Relaxed point defects in Zn3HgSe2S2 (C2)

Each is one defect in a periodic cell, named by the atoms that it adds and removes. Nearby atoms may have rearranged, and its site needn't be the most stable one. Unless it was free, the lattice is the bulk crystal's, which may come from another functional.

One S vacancy (Hg6S11Se12Zn18, charge +2), loosely relaxed in r2SCAN:
47
Lattice="3.7731 -8.4879 5.0688 3.7731 8.4879 5.0688 -5.0276 0 10.1477" pbc="T T T"
Zn 1.267 -2.825 3.697
Zn 1.477 3.266 4.194
Se -0.478 -1.232 4.359
Se 1.734 -4.092 5.78
Se 1.785 1.516 5.761
Zn -0.072 0.036 6.439
S 4.432 -1.462 7.086
S -1.852 1.354 7.119
S 4.437 4.138 7.123
Zn 2.53 -2.658 7.603
Zn 2.5 2.932 7.634
S 0.596 -1.467 8.099
S 0.606 4.193 8.113
Zn -1.177 -2.856 8.751
Zn 5.045 0.035 8.769
Zn -1.181 2.84 8.773
Se -3.01 -1.328 9.405
Se 3.169 -4.113 9.464
Se 3.258 1.527 9.464
Hg 1.28 -0.066 10.124
Hg 1.282 5.604 10.144
Hg 1.207 -5.752 10.202
Se 5.535 -1.35 10.749
Se -0.741 -4.112 10.831
Se -0.728 1.565 10.833
Zn -2.015 -0.351 11.319
Zn 3.677 -2.826 11.494
Zn 3.696 2.826 11.465
S 1.919 4.17 12.144
S 1.912 -1.459 12.169
Zn 0.021 -8.366 12.647
Zn 0.062 -2.747 12.701
Zn 0.021 2.952 12.706
Zn 5.801 -0.221 12.791
S -1.884 -1.532 13.237
S 4.297 1.38 13.208
S -1.875 4.227 13.187
Zn 2.5 0.014 13.882
Se 0.724 1.548 14.536
Se 0.794 -4.129 14.579
Hg -1.42 -5.397 14.798
Hg -1.219 -0.041 15.212
Hg -1.166 5.586 15.295
Se 3.055 -1.295 15.882
Zn 1.224 2.837 16.539
Zn 1.22 -2.759 16.589
S 1.862 1.313 18.23

One S vacancy (Hg6S11Se12Zn18, charge -2), relaxed in r2SCAN:
47
Lattice="3.7731 -8.4879 5.0688 3.7731 8.4879 5.0688 -5.0276 0 10.1477" pbc="T T T"
Zn 1.728 2.367 3.339
Zn 1.332 -2.788 3.708
Se -0.483 -1.126 4.232
Hg 3.728 -0.113 5.117
Se 1.864 -4.135 5.663
Se 1.787 1.562 5.764
Hg 3.605 -6.62 6.021
Zn -0.039 0.059 6.399
S 4.445 -1.513 7.098
S -1.867 1.374 7.075
S 4.423 4.215 7.067
Zn 2.499 -2.789 7.568
Zn 2.517 2.964 7.614
S 0.611 -1.462 8.09
S 0.577 4.199 8.105
Zn 5.134 0.045 8.721
Zn -1.267 -2.674 8.843
Zn -1.294 2.911 8.812
Se 3.373 -4.299 9.304
Se 3.293 1.559 9.463
Se -2.971 -1.05 9.631
Hg 1.298 5.747 10.037
Hg 1.299 -5.659 10.095
Hg 1.314 -0.066 10.149
Se 5.463 -1.39 10.724
Se -0.75 -4.112 10.796
Se -0.615 1.596 10.782
Zn 3.684 -2.955 11.352
Zn 3.766 2.985 11.456
Zn -2.584 0.558 11.986
S 1.948 4.339 12.135
S 1.9 -1.578 12.156
Zn 6.056 0.156 12.491
Zn 0.07 3.049 12.62
Zn -0.038 -8.328 12.727
Zn -0.012 -2.826 12.778
S -1.883 -1.461 13.175
S 4.213 1.391 13.164
S -1.821 4.265 13.193
Zn 2.46 -0.004 13.847
Se 0.673 1.558 14.503
Se 0.528 -4.324 14.627
Hg -1.108 5.728 15.172
Se 3.017 -1.277 15.889
Zn 1.209 -2.892 16.474
Zn 1.217 2.822 16.576
S 1.867 1.419 18.29

One S vacancy (Hg6S11Se12Zn18, charge -1, atomic moments summing to 0.5 μB), loosely relaxed in r2SCAN:
47
Lattice="3.7731 -8.4879 5.0688 3.7731 8.4879 5.0688 -5.0276 0 10.1477" pbc="T T T"
Zn 1.364 3.008 3.615
Zn 1.317 -2.889 3.787
Se -0.48 -1.214 4.273
Hg 3.768 0.001 5.087
Hg 3.802 5.643 5.12
Se 1.737 1.608 5.644
Se 1.971 -4.255 5.696
Zn -0.068 0.069 6.357
Hg 4.141 -6.624 6.475
S 4.428 -1.466 7.059
S -1.876 1.381 7.076
S 4.41 4.177 7.103
Zn 2.478 -2.729 7.494
Zn 2.465 2.951 7.573
S 0.594 -1.439 8.048
S 0.556 4.201 8.117
Zn -1.192 -2.8 8.749
Zn 5.127 0.079 8.695
Zn -1.334 2.942 8.777
Se 3.214 -4.087 9.425
Se -3.021 -1.253 9.391
Se 3.245 1.55 9.425
Hg 1.226 -5.694 10.103
Hg 1.289 -0.054 10.11
Hg 1.274 5.702 10.095
Se 5.452 -1.348 10.718
Se -0.767 -4.091 10.809
Se -0.716 1.593 10.811
Zn -2.255 -0.152 11.372
Zn 3.812 2.932 11.42
Zn 3.649 -2.826 11.48
S 1.951 4.219 12.107
S 1.845 -1.484 12.178
Zn 6.181 0.094 12.506
Zn -0.098 -8.251 12.654
Zn 0.035 3.005 12.689
Zn -0.008 -2.809 12.777
S 4.329 1.366 13.135
S -1.928 -1.473 13.204
S -1.825 4.31 13.169
Zn 2.52 0.04 13.834
Se 0.737 1.587 14.543
Se 0.518 -4.294 14.618
Se 3.016 -1.252 15.866
Zn 1.188 -2.832 16.437
Zn 1.238 2.819 16.656
S 1.881 1.467 18.407

One Se vacancy (Hg6S12Se11Zn18, charge +2), relaxed in r2SCAN:
47
Lattice="3.7731 -8.4879 5.0688 3.7731 8.4879 5.0688 -5.0276 0 10.1477" pbc="T T T"
S 0.663 1.294 1.962
Zn 1.723 2.479 3.568
Zn 1.317 -2.821 3.717
Se -0.515 -1.317 4.389
Se 1.799 -4.17 5.738
Se 1.751 1.552 5.757
Zn -0.087 0.016 6.385
S 4.441 -1.507 7.145
S -1.857 1.352 7.12
S 4.459 4.182 7.103
Zn 2.374 -2.39 7.173
Zn 2.537 -8.416 7.605
Zn 2.549 2.985 7.587
S 0.574 -1.433 8.121
S 0.604 4.162 8.114
Zn -1.213 -2.828 8.747
Zn 5.051 0.058 8.794
Zn -1.219 2.854 8.815
Se -3.02 -1.329 9.445
Se 3.266 1.574 9.448
Hg 1.277 0.028 10.123
Hg 1.253 5.609 10.187
Hg 0.871 -5.999 10.251
Se -0.716 -4.077 10.815
Se 5.56 -1.322 10.786
Se -0.753 1.535 10.829
Zn -2.532 -0.047 11.462
Zn 3.712 2.858 11.491
Zn 3.853 -2.511 11.946
S 1.88 -1.428 12.163
S 1.918 4.163 12.166
Zn -0.011 -8.403 12.697
Zn 0.006 -2.704 12.713
Zn 0.003 2.949 12.671
S 4.389 1.331 13.149
S -1.905 -1.48 13.207
S -1.92 4.193 13.199
Zn 2.517 0.039 13.871
Se 0.76 -4.114 14.53
Se 0.729 1.562 14.551
Hg -1.197 -5.724 15.159
Hg -1.224 -0.058 15.225
Hg -1.201 5.572 15.247
Se 3.023 -1.289 15.884
Zn 1.22 -2.825 16.543
Zn 1.228 2.855 16.581
S 1.86 1.336 18.251

One Se vacancy (Hg6S12Se11Zn18, charge -2), relaxed in r2SCAN:
47
Lattice="3.7731 -8.4879 5.0688 3.7731 8.4879 5.0688 -5.0276 0 10.1477" pbc="T T T"
S 0.585 1.263 1.932
Zn 1.228 -2.814 3.649
Se -0.519 -1.263 4.403
Hg 3.695 -5.744 4.984
Hg 3.727 5.573 5.008
Hg 3.555 0.035 5.136
Se 1.667 -4.176 5.634
Se 1.597 1.657 5.665
Zn 0.004 -0.028 6.552
S -1.815 1.352 7.048
S 4.407 4.145 7.043
S 4.395 -1.516 7.052
Zn 2.886 -3.288 7.616
Zn 2.477 2.886 7.565
S 0.763 -1.722 8.098
Zn 4.496 -5.144 8.188
S 0.636 4.157 8.304
Zn 5.032 -0.054 8.775
Zn -1.234 2.764 8.77
Zn -1.126 -2.917 8.902
Se -3.018 -1.365 9.442
Se 3.217 1.472 9.448
Hg 1.222 -0.201 10.059
Hg 2.546 -4.52 10.217
Hg 1.352 5.611 10.287
Se -0.565 -4.262 10.839
Se 5.43 -1.409 10.833
Se -0.739 1.463 10.831
Zn -2.585 -0.038 11.483
Zn 3.711 2.734 11.534
Zn 3.599 -2.811 11.795
S 1.902 4.107 12.246
S 1.842 -1.368 12.298
Zn 0.086 -8.342 12.659
Zn -0.046 -2.753 12.656
Zn 6.153 0.124 12.677
Zn -0.062 2.903 12.699
S -1.992 4.172 13.119
S -1.948 -1.495 13.211
S 4.43 1.489 13.323
Zn 2.621 0.176 13.894
Se 0.729 -4.152 14.535
Se 0.657 1.519 14.577
Se 3.072 -1.266 15.872
Zn 1.247 -2.76 16.516
Zn 1.277 2.879 16.534
S 1.835 1.271 18.216

One Se vacancy (Hg6S12Se11Zn18, charge -1, atomic moments summing to 0.5 μB), relaxed in r2SCAN:
47
Lattice="3.7731 -8.4879 5.0688 3.7731 8.4879 5.0688 -5.0276 0 10.1477" pbc="T T T"
S 0.583 1.273 1.975
Zn 1.421 2.618 3.624
Zn 1.242 -2.827 3.681
Se -0.559 -1.308 4.394
Hg 3.746 -0.087 5.106
Hg 3.754 5.642 5.102
Se 1.686 -4.193 5.676
Se 1.709 1.541 5.763
Zn -0.187 0.028 6.46
S -1.907 1.459 6.957
S 4.464 4.141 7.05
S 4.337 -1.57 7.151
Zn 2.394 -2.808 7.522
Zn 2.525 2.964 7.613
S 0.551 -1.508 8.117
S 0.605 4.148 8.21
Zn -1.255 2.759 8.734
Zn 5.04 -0.015 8.8
Zn -1.205 -2.916 8.915
Se -3.036 -1.316 9.429
Se 3.23 1.517 9.466
Hg 2.679 -4.419 9.665
Hg 1.235 -0.082 10.148
Hg 1.246 5.571 10.244
Se -0.481 -4.265 10.78
Se 5.442 -1.369 10.835
Se -0.785 1.515 10.832
Zn -2.584 -0.044 11.477
Zn 3.625 -2.877 11.64
Zn 3.697 2.738 11.591
S 1.869 -1.443 12.23
S 1.886 4.119 12.241
Zn 0.06 -8.316 12.624
Zn -0.051 -2.766 12.612
Zn 6.127 0.11 12.712
Zn -0.049 2.91 12.711
S -1.944 -1.509 13.197
S -2 4.166 13.209
S 4.399 1.454 13.351
Zn 2.619 0.085 13.873
Se 0.73 -4.137 14.523
Se 0.698 1.512 14.569
Hg -1.273 -5.71 15.167
Se 2.992 -1.309 15.908
Zn 1.162 -2.829 16.546
Zn 1.356 2.88 16.528
S 1.835 1.304 18.245

One Zn vacancy (Hg6S12Se12Zn17, charge -2), loosely relaxed in r2SCAN:
47
Lattice="3.7731 -8.4879 5.0688 3.7731 8.4879 5.0688 -5.0276 0 10.1477" pbc="T T T"
S 0.676 1.271 2.111
Zn 1.326 2.822 3.659
Zn 1.239 -2.764 3.771
Se -0.508 -1.169 4.268
Hg 3.73 -0.064 5.071
Hg 3.616 5.727 5.112
Hg 3.791 -5.861 5.228
Se 1.781 -4.156 5.74
Se 1.77 1.552 5.765
Zn -0.055 -0.052 6.361
S 4.428 -1.495 7.093
S -1.846 1.347 7.083
S 4.432 4.214 7.094
Zn 2.516 -2.761 7.605
Zn 2.517 2.975 7.605
S 0.605 -1.496 8.118
S 0.602 4.213 8.117
Zn -1.223 -2.821 8.814
Zn -1.199 2.86 8.765
Zn 5.087 -0.053 8.851
Se 3.264 1.553 9.445
Se 3.254 -4.155 9.47
Se -3.031 -1.293 9.483
Hg 1.245 -5.86 9.978
Hg 1.304 -0.065 10.139
Hg 1.42 5.722 10.098
Se -0.705 -4.163 10.819
Se -0.695 1.55 10.807
Se 5.542 -1.167 10.944
Zn 3.794 -2.764 11.442
Zn -2.554 0.068 11.516
Zn 3.711 2.819 11.552
S 1.905 -1.496 12.174
S 1.903 4.212 12.155
Zn 0.002 -8.373 12.679
Zn 0.003 -2.741 12.68
Zn 0.003 2.973 12.681
S 4.36 1.268 13.099
S -1.899 -1.496 13.184
S -1.895 4.215 13.204
Zn 2.562 0.066 13.842
Se 0.712 -4.163 14.541
Se 0.703 1.549 14.552
Se 3.039 -1.294 15.876
Zn 1.229 -2.819 16.545
Zn 1.205 2.861 16.594
S 1.851 1.345 18.275

One interstitial S atom (Hg6S13Se12Zn18, charge -2), loosely relaxed in r2SCAN:
49
Lattice="3.7731 -8.4879 5.0688 3.7731 8.4879 5.0688 -5.0276 0 10.1477" pbc="T T T"
S 0.552 1.286 2.038
Zn 1.263 -2.96 3.747
Zn 1.219 2.814 3.699
Se -0.453 -1.259 4.393
Hg 3.701 5.487 5.003
Se 1.781 -4.206 5.737
Se 1.803 1.486 5.685
Zn -0.045 0.078 6.471
S 4.468 -1.46 7.062
S 4.434 4.138 7.055
S -1.832 1.388 7.191
Zn 2.49 -2.645 7.461
Zn 2.457 2.977 7.549
S 0.59 4.267 7.465
S 0.703 -1.341 8.146
Zn 5.045 0.118 8.709
Zn -1.024 3.063 8.745
Zn -1.009 -2.657 8.997
Se 3.147 -4.118 9.25
Se -3.107 -1.406 9.471
Se 3.234 1.577 9.459
Hg 1.563 5.543 10.061
Hg 1.264 -5.735 10.19
Hg 1.1 0.178 10.273
S 0.493 3.466 10.383
Se 5.582 -1.22 10.686
Se -0.644 -4.089 10.992
Se -1.127 1.16 11.04
Zn 3.661 -2.635 11.152
Zn -2.814 -0.317 11.637
Zn 3.698 2.866 11.594
S 1.921 -1.425 12.167
Zn 0.024 3.011 12.557
Zn 0.027 -8.381 12.708
Zn 6.199 0.066 12.653
S 2.231 4.158 12.721
Zn 0.07 -2.687 12.79
S 4.371 1.288 13.243
S -1.985 4.105 13.164
S -1.963 -1.648 13.313
Zn 2.555 -0.014 13.936
Se 0.738 1.562 14.493
Se 0.793 -4.111 14.591
Hg -1.193 -0.04 15.149
Hg -1.163 -5.734 15.197
Se 3.125 -1.295 15.919
Zn 1.269 2.869 16.508
Zn 1.304 -2.779 16.587
S 1.886 1.39 18.222

One interstitial S atom (Hg6S13Se12Zn18, charge -1, atomic moments summing to 0.7 μB), relaxed in r2SCAN:
49
Lattice="3.7731 -8.4879 5.0688 3.7731 8.4879 5.0688 -5.0276 0 10.1477" pbc="T T T"
S 0.58 1.333 2.05
Zn 1.282 2.838 3.71
Zn 1.183 -2.904 3.793
Se -0.615 -1.34 4.415
Hg 3.735 5.564 5.034
Se 1.795 1.488 5.684
Se 1.775 -4.18 5.763
Zn -0.057 0.038 6.38
S 4.465 -1.439 7.053
S -1.83 1.391 7.125
S 4.433 4.182 7.069
Zn 2.531 -2.66 7.498
Zn 2.502 2.949 7.513
Zn 2.46 -8.402 7.63
S 0.692 4.351 7.654
S 0.673 -1.388 8.086
Zn -1.143 3.132 8.516
Zn 5.083 0.118 8.7
Zn -1.071 -2.686 8.921
Se 3.219 -4.096 9.328
Se 3.279 1.606 9.436
Se -3.062 -1.319 9.451
Hg 1.264 -5.689 10.137
Hg 1.342 -0.026 10.117
Hg 1.239 5.388 10.098
S 0.138 3.024 10.357
Se 5.607 -1.177 10.705
Se -0.66 -4.057 10.905
Zn 3.739 -2.629 11.222
Se -0.694 0.829 11.518
Zn -2.815 -0.193 11.577
Zn 3.708 2.865 11.567
S 1.974 -1.483 12.209
S 2.114 4.278 12.432
Zn 0.022 -8.353 12.679
Zn -0.005 -2.619 12.733
Zn 0.077 3.044 12.708
S 4.361 1.333 13.218
S -1.939 4.15 13.177
S -2.041 -1.618 13.3
Zn 2.561 0.005 13.913
Se 0.732 -4.071 14.526
Se 0.812 1.607 14.622
Hg -1.177 -0.032 15.11
Hg -1.195 -5.699 15.222
Se 3.095 -1.301 15.915
Zn 1.268 -2.792 16.565
Zn 1.28 2.921 16.601
S 1.912 1.405 18.252

One interstitial Se atom (Hg6S12Se13Zn18, charge -2), loosely relaxed in r2SCAN:
49
Lattice="3.7731 -8.4879 5.0688 3.7731 8.4879 5.0688 -5.0276 0 10.1477" pbc="T T T"
S 0.573 1.196 1.912
Zn 1.965 2.211 3.501
Zn 0.959 -2.988 3.876
Se -0.631 -1.248 4.425
Hg 3.78 -5.657 5.133
Hg 3.661 5.562 5.085
Se 1.749 1.434 5.803
Se 1.755 -4.112 5.885
Zn -0.104 0.067 6.441
S -1.91 1.426 7.041
S 4.078 4.135 7.121
S 4.475 -1.468 7.243
Zn 2.211 2.938 7.577
Zn 2.501 -2.701 7.762
S 0.491 4.431 8
S 0.617 -1.388 8.124
Zn -1.269 3.064 8.576
Zn -1.142 -2.769 8.792
Zn 5.096 0.263 8.754
Se -3.091 -1.325 9.349
Se 3.518 -4.1 9.427
Se 3.199 1.628 9.446
Hg 1.577 -5.696 9.909
Hg 1.096 0.095 10.17
Hg 1.136 5.613 10.156
Se -0.617 1.954 10.548
Se -0.297 -4.038 10.67
Se 5.516 -1.17 10.721
Zn 3.614 -2.608 11.35
Zn 3.701 2.861 11.504
Zn -2.858 -0.605 11.643
S 1.969 4.285 12.144
S 1.887 -1.253 12.218
Zn -0.067 -8.226 12.681
S -2.239 -2.607 12.743
Zn 0.068 -2.603 12.658
Zn 6.195 0.114 12.656
Zn 0.13 2.953 12.734
Se -1.26 0.492 13.013
S 4.329 1.352 13.166
S -1.851 4.165 13.156
Zn 2.423 0.262 14.001
Se 0.7 -4.009 14.548
Se 0.922 1.951 14.844
Hg -1.083 -0.387 15.31
Se 2.975 -1.206 15.921
Zn 1.245 -2.805 16.613
Zn 1.375 3.505 16.741
S 1.859 1.597 18.228

One interstitial Se atom (Hg6S12Se13Zn18, charge -1, atomic moments summing to 0.7 μB), loosely relaxed in r2SCAN:
49
Lattice="3.7731 -8.4879 5.0688 3.7731 8.4879 5.0688 -5.0276 0 10.1477" pbc="T T T"
S 0.644 1.334 1.92
Zn 1.945 2.288 3.616
Zn 1.106 -2.866 3.779
Se -0.566 -1.215 4.42
Hg 3.763 -5.607 5.089
Hg 3.778 5.596 5.095
Hg 3.845 -0.343 5.482
Se 1.764 -4.06 5.801
Se 1.699 1.471 5.901
Zn -0.14 0.039 6.491
S -1.946 1.41 7.032
S 4.272 4.13 7.111
S 4.467 -1.579 7.385
Zn 2.531 -8.339 7.592
Zn 2.359 2.965 7.63
Zn 2.449 -2.785 7.792
S 0.566 -1.47 8.149
S 0.534 4.328 8.068
Zn -1.283 2.996 8.604
Zn -1.238 -2.827 8.783
Zn 5.085 0.134 8.906
Se -3.101 -1.293 9.288
Se 3.421 -4.194 9.464
Se 3.204 1.582 9.478
Hg 1.353 -5.638 9.989
Hg 1.15 0.029 10.143
Hg 1.159 5.735 10.085
Se -0.8 1.712 10.57
Se -0.594 -4.089 10.782
Se 5.559 -1.27 10.842
Zn 3.635 -2.735 11.39
Zn -2.638 -0.066 11.356
Zn 3.731 2.883 11.476
S 1.958 4.295 12.035
S 1.87 -1.369 12.156
Zn 0.082 3.039 12.545
Zn -0.081 -8.28 12.6
Zn -0.051 -2.594 12.645
S -2.26 -1.985 12.689
S 4.4 1.368 13.114
S -1.842 4.191 13.163
Se -1.119 0.599 13.394
Zn 2.528 0.147 13.829
Se 0.685 -4.004 14.498
Se 1.093 1.949 14.548
Se 2.914 -1.209 15.847
Zn 1.216 -2.83 16.582
Zn 1.252 3.069 16.672
S 1.82 1.453 18.278

One interstitial Hg atom (Hg7S12Se12Zn18, charge +2), loosely relaxed in r2SCAN:
49
Lattice="3.7731 -8.4879 5.0688 3.7731 8.4879 5.0688 -5.0276 0 10.1477" pbc="T T T"
S 0.768 1.189 2.247
Zn 1.236 -2.71 3.655
Zn 1.39 2.828 3.91
Hg 2.546 -5.675 4.438
Se -0.528 -1.212 4.371
Se 1.57 -3.95 5.844
Se 1.878 1.489 5.851
Zn 0.031 -0.002 6.437
S 4.47 -1.552 7.056
S -1.745 1.368 7.113
S 4.518 4.164 7.089
Zn 2.628 2.933 7.643
Zn 2.617 -2.72 7.731
Zn -3.582 0.109 7.657
S 0.65 -1.525 8.109
S 0.761 4.208 8.108
Zn -0.972 2.828 8.735
Zn -1.173 -2.833 8.786
Zn 5.03 -0.104 8.757
Se 3.309 -4.177 9.508
Se -2.971 -1.317 9.504
Se 3.292 1.498 9.503
Hg 1.309 -5.778 10.145
Hg 1.309 -0.153 10.146
Hg 1.305 5.632 10.141
Se -0.688 -4.173 10.781
Se 5.593 -1.314 10.788
Se -0.676 1.495 10.794
Zn 3.794 -2.833 11.501
Zn -2.414 -0.111 11.541
Zn 3.591 2.831 11.56
S 1.97 -1.527 12.182
S 1.856 4.212 12.178
Zn 0.002 -2.722 12.563
Zn 6.203 0.108 12.637
Zn -0.01 2.937 12.649
S -1.851 -1.556 13.241
S 4.364 1.365 13.177
S -1.899 4.168 13.203
Zn 2.587 -0.003 13.854
Se 1.048 -3.952 14.45
Se 0.739 1.488 14.437
Hg -1.204 -0.08 15.219
Hg -1.202 5.594 15.222
Hg 0.076 -5.682 15.852
Se 3.145 -1.211 15.924
Zn 1.235 2.827 16.377
Zn 1.378 -2.707 16.638
S 1.85 1.191 18.044

One interstitial Hg atom (Hg7S12Se12Zn18, charge +1, atomic moments summing to 0.7 μB), relaxed in r2SCAN:
49
Lattice="3.7731 -8.4879 5.0688 3.7731 8.4879 5.0688 -5.0276 0 10.1477" pbc="T T T"
S 0.838 1.121 2.379
Zn 1.25 -2.712 3.665
Zn 1.384 2.825 3.914
Se -0.546 -1.232 4.381
Hg 2.61 -5.74 4.516
Se 1.459 -3.906 5.839
Se 1.884 1.491 5.875
Zn 0.019 -0.004 6.436
S 4.439 -1.581 7.053
S -1.763 1.368 7.115
S 4.53 4.18 7.08
Zn 2.485 -8.351 7.578
Zn -3.643 0.14 7.649
Zn 2.564 -2.753 7.681
Zn 2.658 2.939 7.65
S 0.633 -1.5 8.132
S 0.782 4.203 8.082
Zn 5.028 -0.113 8.735
Zn -0.98 2.85 8.72
Zn -1.19 -2.816 8.796
Se 3.302 -4.163 9.501
Se -2.987 -1.286 9.501
Se 3.311 1.509 9.51
Hg 1.308 -5.765 10.147
Hg 1.311 -0.11 10.14
Hg 1.312 5.601 10.147
Se -0.682 -4.157 10.793
Se 5.608 -1.286 10.791
Se -0.694 1.506 10.779
Zn 3.809 -2.814 11.493
Zn -2.415 -0.113 11.561
Zn 3.592 2.841 11.573
S 1.991 -1.492 12.152
S 1.835 4.199 12.209
Zn 0.06 -2.74 12.609
Zn -0.041 2.932 12.64
S -1.822 -1.581 13.243
S 4.38 1.365 13.179
S -1.911 4.176 13.21
Zn 2.599 -0.006 13.86
Se 0.733 1.488 14.419
Se 1.162 -3.891 14.451
Hg -1.207 -0.087 15.222
Hg -1.204 5.598 15.216
Hg 0.026 -5.754 15.767
Se 3.167 -1.23 15.916
Zn 1.235 2.83 16.374
Zn 1.367 -2.712 16.628
S 1.774 1.129 17.92

One interstitial Zn atom (Hg6S12Se12Zn19, charge +2), relaxed in r2SCAN:
49
Lattice="3.7731 -8.4879 5.0688 3.7731 8.4879 5.0688 -5.0276 0 10.1477" pbc="T T T"
S 0.74 1.393 2.007
Zn 1.311 -2.805 3.713
Zn 1.27 2.876 3.878
Se -0.463 -1.233 4.348
Hg 3.528 -5.662 4.893
Hg 3.879 5.767 5.311
Se 1.747 -4.069 5.774
Se 1.82 1.525 5.785
Zn -0.02 0.036 6.409
S 4.435 -1.44 7.079
S -1.82 1.358 7.083
S 4.463 4.15 7.121
Zn 2.462 -8.379 7.586
Zn 2.552 -2.682 7.605
Zn 2.523 2.953 7.61
S 0.608 -1.476 8.088
S 0.652 4.216 8.115
Zn 5.088 0.047 8.748
Zn -1.116 2.852 8.703
Zn -1.174 -2.832 8.787
Se -2.985 -1.29 9.426
Se 3.25 -4.085 9.469
Se 3.291 1.572 9.47
Hg 1.294 -5.721 10.138
Hg 1.556 -0.256 10.053
Hg 1.34 5.658 10.112
Se -0.713 -4.135 10.804
Se 5.538 -1.268 10.78
Se -0.642 1.516 10.797
Zn -2.615 2.864 11.367
Zn 3.754 -2.821 11.502
Zn -2.494 -0.085 11.487
Zn 3.723 2.862 11.513
S 1.945 4.227 12.138
S 1.941 -1.486 12.205
Zn 0.053 -8.36 12.647
Zn -0.019 -2.65 12.557
Zn 0.098 2.982 12.7
S -1.887 -1.493 13.212
S 4.392 1.383 13.175
S -1.912 4.206 13.169
Zn 2.592 0.057 13.861
Se 0.775 -4.114 14.53
Se 0.768 1.549 14.52
Hg -1.213 -0.024 15.194
Se 3.103 -1.26 15.861
Zn 1.24 2.854 16.53
Zn 1.257 -2.652 16.562
S 1.889 1.323 18.192

S in place of one Hg atom (Hg5S13Se12Zn18, charge +2), relaxed in r2SCAN:
48
Lattice="3.7731 -8.4879 5.0688 3.7731 8.4879 5.0688 -5.0276 0 10.1477" pbc="T T T"
S 0.664 1.368 2.095
Zn 1.323 -2.78 3.562
Zn 1.354 2.845 3.765
Se -0.465 -1.344 4.4
Se 2.029 -4.168 5.681
Se 1.772 1.533 5.787
Zn -0.02 -0.002 6.424
S 4.457 -1.413 7.108
S -1.873 1.299 7.063
S 4.395 4.155 7.087
Zn 2.538 -8.402 7.609
Zn 2.45 2.97 7.635
Zn 2.621 -2.644 7.732
S 0.637 -1.531 8.083
S 0.5 4.177 8.163
Zn -1.195 -2.826 8.778
Zn 5.095 0.052 8.833
Zn -1.195 2.697 8.769
Se 3.287 -4.146 9.482
Se -3.014 -1.303 9.456
Se 3.244 1.53 9.452
Hg 1.268 -5.706 10.139
Hg 1.263 -0.094 10.143
Hg 1.268 5.617 10.142
Se -0.752 -4.146 10.802
Se 5.543 -1.306 10.831
Se -0.717 1.531 10.831
Zn 3.723 -2.827 11.507
Zn -2.57 0.055 11.456
Zn 3.729 2.699 11.513
S 2.03 4.176 12.123
S 1.891 -1.532 12.205
Zn -0.096 -2.638 12.547
Zn 0.079 2.971 12.65
Zn -0.009 -8.401 12.677
S -1.927 -1.41 13.176
S 4.402 1.298 13.222
S -1.865 4.155 13.199
Zn 2.548 -0.003 13.864
Se 0.761 1.537 14.5
Se 0.489 -4.172 14.598
S -1.247 -5.491 15.215
Hg -1.246 0.009 15.214
Hg -1.249 5.63 15.216
Se 2.998 -1.346 15.887
Zn 1.177 2.85 16.523
Zn 1.206 -2.781 16.725
S 1.861 1.37 18.198

S in place of one Hg atom (Hg5S13Se12Zn18, charge +1, atomic moments summing to 0.7 μB), relaxed in r2SCAN:
48
Lattice="3.7731 -8.4879 5.0688 3.7731 8.4879 5.0688 -5.0276 0 10.1477" pbc="T T T"
S 0.67 1.298 2.089
Zn 1.314 -2.768 3.571
Zn 1.338 2.786 3.717
Se -0.491 -1.351 4.41
S 3.791 -5.254 5.091
Se 1.972 -4.044 5.681
Se 1.776 1.526 5.786
Zn -0.025 -0.005 6.427
S 4.447 -1.43 7.117
S -1.878 1.303 7.069
S 4.406 4.148 7.089
Zn 2.554 -8.412 7.609
Zn 2.464 2.958 7.633
Zn 2.596 -2.656 7.712
S 0.625 -1.515 8.112
S 0.503 4.161 8.147
Zn -1.198 -2.834 8.798
Zn 5.122 0.032 8.822
Zn -1.216 2.714 8.773
Se 3.29 -4.162 9.464
Se -3.017 -1.32 9.451
Se 3.27 1.534 9.457
Hg 1.265 -5.704 10.139
Hg 1.262 -0.053 10.142
Hg 1.267 5.58 10.143
Se -0.761 -4.164 10.818
Se 5.545 -1.322 10.834
Se -0.743 1.537 10.829
Zn 3.725 -2.834 11.486
Zn -2.594 0.035 11.462
Zn 3.747 2.714 11.511
S 2.024 4.159 12.14
S 1.903 -1.515 12.173
Zn -0.07 -2.652 12.562
Zn -0.025 -8.402 12.681
Zn 0.062 2.958 12.657
S -1.913 -1.424 13.165
S 4.408 1.298 13.213
S -1.881 4.147 13.193
Zn 2.552 -0.006 13.859
Se 0.754 1.526 14.502
Se 0.553 -4.042 14.595
Hg -1.249 -0.02 15.216
Hg -1.251 5.607 15.213
Se 3.029 -1.345 15.879
Zn 1.188 2.788 16.57
Zn 1.222 -2.769 16.705
S 1.854 1.305 18.204

S in place of one Zn atom (Hg6S13Se12Zn17, charge +2), loosely relaxed in r2SCAN:
48
Lattice="3.7731 -8.4879 5.0688 3.7731 8.4879 5.0688 -5.0276 0 10.1477" pbc="T T T"
S 0.813 1.325 1.963
S -1.143 0.114 2.549
Zn 1.412 -2.882 3.651
Zn 1.315 2.868 3.763
Se -0.574 -1.3 4.271
Hg 3.791 -0.098 5.128
Se 1.79 1.522 5.732
Se 1.749 -4.088 5.766
Zn -0.045 0.125 6.446
S -1.877 1.376 7.074
S 4.43 4.14 7.107
S 4.449 -1.449 7.191
Zn 2.519 -2.672 7.618
Zn 2.517 2.901 7.604
S 0.584 -1.452 8.036
S 0.605 4.145 8.106
Zn -1.183 -2.796 8.772
Zn 5.077 0.132 8.785
Zn -1.227 2.824 8.794
Se -3 -1.268 9.447
Se 3.271 -4.086 9.473
Se 3.241 1.532 9.485
Hg 1.256 -5.676 10.141
Hg 1.252 -0.097 10.097
Hg 0.963 5.466 10.191
Se -0.746 -4.111 10.808
Se -0.692 1.534 10.815
Se 5.679 -1.275 10.943
Zn -2.403 -0.06 11.482
Zn 3.684 2.874 11.479
Zn 3.641 -2.856 11.571
S 1.892 -1.48 12.151
S 1.901 4.214 12.159
Zn 0.007 -8.349 12.678
Zn 0.012 -2.749 12.684
Zn 0.002 2.939 12.679
S -1.875 -1.492 13.226
S 4.168 1.412 13.237
S -1.924 4.179 13.193
Zn 2.436 -0.001 13.864
Se 0.762 -4.118 14.57
Se 0.678 1.541 14.55
Hg -1.293 -5.622 15.141
Hg -0.987 5.447 15.161
Se 2.988 -1.249 15.904
Zn 1.19 -2.788 16.604
Zn 1.236 2.833 16.557
S 1.882 1.369 18.273
